Relaxed point defects in BaSrO2 (R-3m)

Each is one defect in a periodic cell, named by the atoms that it adds and removes. Nearby atoms may have rearranged, and its site needn't be the most stable one. Unless it was free, the lattice is the bulk crystal's, which may come from another functional.

One interstitial Ne atom (Ba16NeO32Sr16), relaxed in r2SCAN with the lattice free:
65
Lattice="-7.5811 -4.3769 -6.2358 0 -8.7539 6.2358 -7.5811 4.3769 6.2358" pbc="T T T"
O -5.654 -3.303 -4.595
O -7.571 -6.583 -4.547
Sr -9.31 -5.579 -3.092
O -7.569 -4.424 -1.694
O -11.362 -4.394 -1.391
Ba -7.564 -6.587 0.007
Ba -9.462 -3.297 -0.01
Ba -5.678 -3.306 -0.012
Ba -11.362 -0.008 0.007
Ba -7.578 -0.015 -0.012
O -9.314 -11.965 1.559
O -3.781 -8.771 1.634
O -7.563 -8.75 1.64
O -5.691 -5.506 1.64
O -1.871 -5.506 1.64
O -3.781 -2.382 1.559
O -9.489 1.074 1.64
O -11.362 -8.77 1.688
O -13.266 -5.493 1.655
O -9.458 -5.493 1.655
O -11.362 -2.196 1.655
O -7.572 -2.206 1.688
Ne -3.781 -0.017 2.405
Sr -7.568 -10.958 3.085
Sr -11.362 -10.779 3.144
Sr -9.459 -7.651 3.111
Sr -5.693 -7.667 3.077
Sr -11.362 -4.394 3.098
Sr -7.59 -4.414 3.111
Sr -3.781 -4.398 3.085
Sr -5.833 -1.202 3.144
Sr -13.231 -1.117 3.111
Sr -9.493 -1.117 3.111
Sr -11.362 2.152 3.077
O -9.491 -9.848 4.542
O -5.704 -3.288 4.542
O -1.859 -3.288 4.542
O -7.575 -0.047 4.542
O -5.66 -9.856 4.55
O -11.362 -6.572 4.574
O -7.573 -6.582 4.565
O -3.781 -6.601 4.55
O -13.248 -3.305 4.574
O -9.476 -3.305 4.574
O -11.362 -0.019 4.565
Ba -3.781 -8.771 6.02
Ba -13.258 -5.489 6.222
Ba -9.466 -5.489 6.222
Ba -5.681 -5.484 6.224
Ba -1.881 -5.484 6.224
Ba -11.362 -2.205 6.222
Ba -7.579 -2.21 6.243
Ba -3.781 -2.211 6.225
Ba -9.465 1.071 6.224
Ba -5.681 1.08 6.225
Ba -7.565 4.362 6.224
O -5.829 -7.589 7.795
O -7.58 -4.373 7.876
Sr -7.575 -6.581 9.321
Sr -9.45 -3.29 9.313
Sr -5.684 -3.274 9.346
Sr -7.554 -0.037 9.346
O -9.483 -5.479 10.786
O -5.652 -5.471 10.778
O -7.57 -2.205 10.801
